Relaxed structures: Ge/Si0.1875Ge0.8125 on Ge0.90625Sn0.09375(001)

Each layer is strained to the substrate's lattice, and an alloy is one quasirandom cell.

A superlattice of the two layers (Ge87Si9), relaxed in r2SCAN:
96
Lattice="8.1077 0 0 0 8.1077 0 0 0 33.3193" pbc="T T T"
Ge 0 0.001 0.709
Ge 4.054 0.001 0.706
Ge 4.06 4.054 0.695
Ge 8.102 4.054 0.697
Ge 6.079 0.006 2.104
Ge 6.079 4.048 2.102
Ge 2.028 4.06 2.091
Ge 2.028 8.102 2.103
Ge 2.027 2.029 3.492
Ge 6.08 2.028 3.504
Ge 2.027 6.079 3.501
Ge 6.08 6.081 3.495
Ge 0.001 2.028 4.897
Ge 4.052 2.028 4.897
Ge 4.055 6.08 4.897
Ge 8.106 6.08 4.897
Ge 0 0 6.294
Ge 4.053 0 6.295
Ge 0 4.054 6.296
Ge 4.053 4.054 6.296
Ge 2.026 0 7.694
Ge 6.081 0 7.694
Ge 2.026 4.054 7.694
Ge 6.081 4.053 7.694
Ge 2.026 2.027 9.092
Ge 6.08 2.027 9.093
Ge 2.026 6.081 9.092
Ge 6.08 6.08 9.093
Ge 0 2.027 10.492
Ge 4.053 2.027 10.491
Ge 0.001 6.08 10.492
Ge 4.052 6.08 10.491
Ge -0.001 0 11.89
Ge 4.054 0 11.889
Ge 0.001 4.054 11.894
Ge 4.052 4.054 11.892
Ge 2.028 0.001 13.288
Ge 2.028 4.052 13.298
Ge 6.079 4.055 13.289
Ge 6.079 8.106 13.288
Ge 2.028 2.02 14.699
Ge 6.079 2.026 14.682
Ge 2.028 6.087 14.69
Ge 6.079 6.081 14.691
Ge 4.063 2.021 16.093
Ge 8.098 2.021 16.085
Ge 0.002 6.086 16.085
Ge 4.051 6.086 16.093
Ge 0 4.053 17.469
Ge 4.053 4.053 17.481
Ge 4.08 8.107 17.509
Ge 8.081 8.107 17.497
Ge 2.02 0.027 18.884
Ge 2.02 4.026 18.874
Ge 6.087 4.081 18.87
Si 6.088 8.081 18.871
Si 2.016 2.032 20.246
Ge 6.09 1.999 20.212
Ge 2.017 6.076 20.246
Si 6.091 6.108 20.213
Ge 0.018 2.028 21.626
Ge 4.035 2.028 21.577
Ge 4.091 6.081 21.577
Ge 8.071 6.081 21.626
Ge 4.055 0 22.964
Si 8.106 0 22.966
Ge 4.088 4.054 22.982
Si 8.076 4.054 22.983
Ge 6.11 0.005 24.327
Si 6.11 4.05 24.327
Ge 1.999 4.058 24.328
Ge 1.997 8.103 24.327
Ge 2.018 2.023 25.729
Ge 6.092 2.056 25.698
Ge 2.018 6.084 25.729
Ge 6.092 6.052 25.698
Ge 4.069 2.027 27.103
Ge 8.095 2.027 27.122
Ge 4.06 6.08 27.103
Ge 8.104 6.08 27.122
Ge 4.088 -0.001 28.512
Ge 8.075 -0.001 28.523
Ge 0 4.053 28.51
Ge 4.054 4.053 28.499
Ge 2.029 0.027 29.89
Ge 2.029 4.026 29.902
Ge 6.08 4.082 29.9
Si 6.08 8.082 29.897
Ge 6.079 1.999 31.239
Si 6.079 6.109 31.24
Si 2.029 2.024 31.26
Ge 2.029 6.084 31.261
Ge 0.023 2.022 32.62
Ge 4.031 2.022 32.62
Ge 4.087 6.088 32.62
Ge 8.076 6.087 32.62
